Relaxed structures: C2/c SrGa4O7(110) on I4/mmm BaO2(001)

2 cells of SrGa4O7(110) on 6 of BaO2(001), with [1-12] along [120]; the film is strained by −0.3% and −4.7% in the plane and +2.9% along its normal. The learned potential PET-MAD placed the film on the substrate, for up to three pairs of terminations. DFT then relaxed up to 6 Å on each side of the interface, with the rest of the substrate held and the rest of the film rigid, and the same atoms of each slab alone.

The interface (36 Ba, 48 Ga, 156 O and 12 Sr atoms), relaxed in r2SCAN+rVV10:
252
Lattice="3.7904 7.5807 0 -7.5807 7.5807 0 0 0 56" pbc="T T F"
O -0.004 3.781 6.795
O -3.794 7.572 6.795
O -0.004 7.572 6.795
O 3.787 7.572 6.795
O -3.794 11.362 6.795
O -0.004 11.362 6.795
Ba -1.901 5.672 7.553
Ba 1.89 5.672 7.553
Ba -5.691 9.462 7.553
Ba -1.901 9.462 7.553
Ba 1.89 9.462 7.553
Ba -1.901 13.252 7.553
O -0.006 3.783 8.288
O -3.797 7.573 8.288
O -0.006 7.573 8.288
O 3.784 7.573 8.288
O -3.797 11.364 8.288
O -0.006 11.364 8.288
O -1.898 5.687 10.191
O 1.892 5.687 10.191
O -5.688 9.477 10.191
O -1.898 9.477 10.191
O 1.892 9.477 10.191
O -1.898 13.268 10.191
Ba -0.003 3.784 10.933
Ba -3.794 7.574 10.933
Ba -0.003 7.574 10.933
Ba 3.787 7.574 10.933
Ba -3.794 11.365 10.933
Ba -0.003 11.365 10.933
O -1.895 1.895 11.67
O -5.686 5.686 11.67
O -1.895 5.686 11.67
O 1.895 5.686 11.67
O -5.686 9.476 11.67
O -1.895 9.476 11.67
O 0 0 13.587
O -3.79 3.79 13.587
O 0 3.79 13.587
O -3.79 7.581 13.587
O 0 7.581 13.587
O -3.79 11.371 13.587
Ba -1.895 1.895 14.332
Ba -5.686 5.685 14.332
Ba -1.895 5.686 14.332
Ba 1.895 5.686 14.332
Ba -5.686 9.476 14.332
Ba -1.895 9.476 14.332
O 0 0 15.077
O -3.79 3.79 15.077
O 0 3.79 15.077
O -3.79 7.581 15.077
O 0 7.581 15.077
O -3.79 11.371 15.077
O -1.895 1.895 16.993
O -5.686 5.685 16.993
O -1.895 5.686 16.993
O 1.895 5.686 16.993
O -5.686 9.476 16.993
O -1.895 9.476 16.993
Ba 0 0 17.738
Ba -3.79 3.79 17.738
Ba 0 3.79 17.738
Ba -3.79 7.581 17.738
Ba 0 7.581 17.738
Ba -3.79 11.371 17.738
O -1.895 1.895 18.483
O -5.686 5.686 18.483
O -1.895 5.686 18.483
O 1.895 5.686 18.483
O -5.686 9.476 18.483
O -1.895 9.476 18.483
O 0 0 20.4
O -3.79 3.79 20.4
O 0 3.79 20.4
O -3.79 7.581 20.4
O 0 7.581 20.4
O -3.79 11.371 20.4
Ba -1.868 1.885 21.119
Ba -5.686 5.715 21.132
Ba -1.908 5.699 21.117
Ba 1.906 5.678 21.106
Ba -5.674 9.442 21.247
Ba -1.927 9.486 21.153
O 0.036 3.801 21.881
O -3.8 7.566 21.892
O 0.036 7.581 21.857
O -3.798 11.417 21.899
O -0.026 11.384 21.866
O -3.798 15.115 21.893
O -1.854 5.743 23.679
O 1.918 9.377 23.755
O -1.892 9.589 23.835
O -5.648 9.37 24.024
Ba -0.108 7.651 24.324
Ba -3.601 3.803 24.402
O 1.865 5.497 24.374
Ba -0.11 3.667 24.524
O -1.811 13.166 24.461
Ba -3.751 11.24 24.871
Ba -3.62 7.63 25.035
Ba 3.671 7.561 25.003
O -1.786 5.688 25.158
O 1.792 9.442 25.237
O -1.687 9.608 25.306
O -5.748 9.445 25.5
O 1.401 6.107 25.646
O -5.664 5.997 25.892
O -3.359 4.161 27.029
Ga 1.112 5.138 27.245
O -4.968 11.716 27.201
O -0.246 3.914 27.372
Ga -4.908 5.042 27.363
O 3.429 7.934 27.521
O -2.685 8.094 27.483
Sr -0.686 9.406 27.871
O -2.214 11.298 27.904
Sr -6.219 9.479 27.974
Ga -1.901 4.129 28.175
O -4.764 6.412 28.548
O 1.004 6.489 28.466
Ga -3.824 11.683 28.641
Ga -3.038 7.148 28.938
Ga 2.732 7.217 28.977
O -2.491 2.733 29.193
O -1.801 5.717 29.164
O -3.765 13.317 29.485
O -4.664 10.434 29.617
Ga -0.225 6.457 29.881
Ga -5.915 6.466 30.008
O -0.667 8.212 30.083
O -6.305 8.224 30.175
O -3.421 7.712 30.645
O 2.244 7.806 30.637
Ga 1.762 9.557 30.757
Ga -3.947 9.433 30.907
O -0.381 2.705 31.32
O -5.276 5.548 31.389
O 0.337 5.636 31.363
O -2.301 10.217 31.354
Ga -1.076 8.866 31.738
Ga -6.785 8.918 31.779
O 0.592 9.603 32.234
Ga -0.331 4.257 32.316
Ga -2.23 11.785 32.324
O -5.08 9.472 32.397
Sr -3.555 6.463 32.81
Sr 2.131 6.463 32.81
O -1.976 4.565 33.009
O -3.871 12.146 33.009
O 0.165 0.458 33.208
O -1.73 8.039 33.208
Ga -3.144 3.282 33.64
Ga -5.039 10.863 33.64
O 0.876 4.036 33.702
O -1.02 11.617 33.702
O -5.045 6.879 34.772
O 0.64 6.879 34.772
Ga -6.712 7.633 34.834
Ga -1.026 7.633 34.834
O -2.438 2.875 35.265
O -4.333 10.456 35.265
O -2.193 6.35 35.465
O -4.089 13.931 35.465
Sr -0.615 4.452 35.665
Sr -2.51 12.033 35.665
Ga -3.84 6.672 36.167
Ga 1.846 6.672 36.167
O -6.639 8.95 36.164
O -0.953 8.95 36.164
Ga -4.953 9.601 36.726
Ga 0.732 9.601 36.726
O -4.553 5.322 37.131
O 1.132 5.322 37.131
O -3.751 8.237 37.147
O 1.934 8.237 37.147
Ga -0.199 1.383 37.65
Ga -2.094 8.964 37.65
O -0.654 3.135 37.834
O -2.55 10.716 37.834
O -5.357 10.268 38.37
O 0.328 10.268 38.37
Ga -3.917 4.439 38.554
Ga 1.769 4.439 38.554
O -2.259 5.167 39.055
O -7.144 8.082 39.073
O -1.458 8.082 39.073
O -4.154 12.748 39.055
Ga -1.058 3.803 39.478
Ga -2.953 11.384 39.478
O 0.628 4.454 40.04
Ga -2.172 6.731 40.036
O -1.267 12.035 40.04
Ga -4.067 14.312 40.036
Sr -5.397 8.952 40.539
Sr 0.289 8.952 40.539
O -3.818 7.054 40.739
O 1.867 7.054 40.739
O -1.677 2.947 40.938
O -3.573 10.527 40.938
Ga -4.986 5.771 41.369
Ga 0.7 5.771 41.369
O -0.967 6.524 41.432
O -2.862 14.105 41.432
O 0.693 1.787 42.502
O -1.202 9.367 42.502
Ga -0.973 2.541 42.564
Ga -2.868 10.122 42.564
O -4.28 5.364 42.995
O 1.406 5.364 42.995
O -4.035 8.839 43.194
O 1.65 8.839 43.194
Sr -2.457 6.941 43.395
Sr 3.229 6.941 43.395
O -0.9 3.858 43.894
Ga -5.682 9.161 43.896
Ga 0.004 9.161 43.896
O -2.795 11.439 43.894
Ga 0.786 4.506 44.454
Ga -1.109 12.087 44.454
O -6.415 7.833 44.863
O -0.729 7.833 44.863
O -5.593 10.731 44.856
O 0.093 10.731 44.856
Ga -2.048 3.894 45.385
Ga -3.943 11.475 45.385
O -2.585 5.632 45.544
O -4.481 13.213 45.544
O 0.278 5.179 46.069
O -1.618 12.759 46.069
Ga -5.8 6.935 46.267
Ga -0.114 6.935 46.267
O -1.431 2.941 46.776
O -3.326 10.521 46.776
O -4.217 7.643 46.971
O 1.468 7.643 46.971
Ga -3.075 6.126 47.248
Ga 2.61 6.126 47.248
O -1.318 6.908 47.739
O -3.213 14.488 47.739
Ga -4.192 9.318 47.823
Ga 1.493 9.318 47.823
Sr 0.117 4.107 48.363
O -5.874 9.664 48.41
O -0.188 9.664 48.41
Sr -1.778 11.687 48.363
Ga 0.424 0.889 48.605
O -3.492 5.082 48.578
O 2.193 5.082 48.578
Ga -1.471 8.47 48.605
O -1.047 1.654 49.191
O -2.943 9.235 49.191

The strained slab of C2/c SrGa4O7(110) alone (48 Ga, 84 O and 12 Sr atoms), relaxed in r2SCAN+rVV10:
144
Lattice="3.7904 7.5807 0 -7.5807 7.5807 0 0 0 35.84" pbc="T T F"
O -3.061 4.152 6.839
O -4.955 11.731 6.841
O -0.613 0.718 7.446
O -2.518 8.306 7.45
Ga -4.523 4.909 7.451
Ga 1.164 4.907 7.451
O -0.126 3.718 7.611
O -2.021 11.3 7.613
Sr -6.116 9.274 7.657
Sr -0.438 9.277 7.658
Ga -1.806 4.068 8.204
Ga -3.701 11.648 8.207
O -4.684 6.48 8.293
O 1.003 6.479 8.292
Ga -2.928 7.265 8.783
Ga 2.759 7.265 8.782
O -1.783 5.749 9.048
O -3.679 13.328 9.053
O -2.678 2.868 9.249
O -4.575 10.45 9.253
Ga -5.888 6.46 9.764
Ga -0.202 6.46 9.762
O -6.286 8.216 9.952
O -0.602 8.216 9.95
O -3.424 7.757 10.482
O 2.261 7.757 10.48
Ga -3.948 9.499 10.642
Ga 1.738 9.5 10.641
O -0.403 2.664 11.157
O -5.283 5.553 11.164
O 0.401 5.555 11.165
O -2.298 10.244 11.157
Ga -6.777 8.895 11.572
Ga -1.092 8.894 11.572
Ga -0.33 4.221 12.138
O -5.091 9.542 12.132
O 0.595 9.543 12.131
Ga -2.225 11.801 12.138
Sr -3.551 6.465 12.628
Sr 2.135 6.465 12.628
O -1.972 4.567 12.827
O -3.867 12.148 12.827
O 0.169 0.46 13.026
O -1.726 8.041 13.026
Ga -3.14 3.284 13.458
O 0.879 4.038 13.52
Ga -5.035 10.865 13.458
O -1.016 11.618 13.52
O -5.042 6.88 14.59
O 0.644 6.88 14.59
Ga -6.707 7.635 14.653
Ga -1.022 7.635 14.653
O -2.434 2.877 15.084
O -4.329 10.457 15.084
O -2.189 6.352 15.283
O -4.085 13.932 15.283
Sr -0.611 4.454 15.483
Sr -2.506 12.035 15.483
Ga -3.836 6.674 15.985
Ga 1.85 6.674 15.985
O -6.635 8.952 15.982
O -0.949 8.952 15.982
Ga -4.949 9.602 16.544
Ga 0.736 9.602 16.544
O -4.549 5.324 16.949
O 1.136 5.324 16.949
O -3.747 8.239 16.965
O 1.938 8.239 16.965
Ga -0.195 1.385 17.468
Ga -2.09 8.966 17.468
O -0.651 3.137 17.652
O -2.546 10.717 17.652
O -5.353 10.27 18.188
O 0.332 10.27 18.188
Ga -3.913 4.441 18.372
Ga 1.773 4.441 18.372
O -2.255 5.169 18.873
O -7.14 8.084 18.891
O -1.454 8.084 18.891
O -4.15 12.749 18.873
Ga -1.054 3.805 19.296
Ga -2.949 11.386 19.296
O 0.632 4.456 19.858
Ga -2.168 6.733 19.855
O -1.263 12.036 19.858
Ga -4.063 14.314 19.855
Sr -5.393 8.954 20.358
Sr 0.293 8.954 20.358
O -3.814 7.055 20.557
O 1.872 7.055 20.557
O -1.673 2.949 20.756
O -3.569 10.529 20.756
Ga -4.982 5.773 21.188
Ga 0.704 5.773 21.188
O -0.963 6.526 21.25
O -2.858 14.107 21.25
O 0.697 1.788 22.32
O -1.198 9.369 22.32
Ga -0.969 2.543 22.382
Ga -2.864 10.124 22.382
O -4.276 5.365 22.813
O 1.41 5.365 22.813
O -4.031 8.841 23.012
O 1.654 8.841 23.012
Sr -2.453 6.942 23.213
Sr 3.233 6.942 23.213
O -0.896 3.86 23.712
Ga -5.678 9.163 23.714
Ga 0.008 9.163 23.714
O -2.791 11.441 23.712
Ga 0.79 4.508 24.272
Ga -1.105 12.088 24.272
O -6.411 7.835 24.681
O -0.725 7.835 24.681
O -5.589 10.733 24.674
O 0.097 10.733 24.674
Ga -2.044 3.896 25.203
Ga -3.939 11.476 25.203
O -2.581 5.634 25.363
O -4.476 13.215 25.363
O 0.281 5.18 25.888
O -1.614 12.761 25.888
Ga -5.796 6.936 26.085
Ga -0.11 6.936 26.085
O -1.427 2.942 26.594
O -3.322 10.523 26.594
O -4.214 7.644 26.789
O 1.472 7.644 26.789
Ga -3.071 6.128 27.066
Ga 2.614 6.128 27.066
O -1.314 6.91 27.557
Ga -4.188 9.32 27.641
Ga 1.497 9.32 27.641
O -3.209 14.49 27.557
Sr 0.121 4.108 28.181
O -5.87 9.666 28.228
O -0.184 9.666 28.228
Sr -1.774 11.689 28.181
Ga 0.428 0.891 28.424
O -3.488 5.084 28.396
O 2.197 5.084 28.396
Ga -1.467 8.471 28.424
O -1.043 1.656 29.009
O -2.939 9.236 29.009
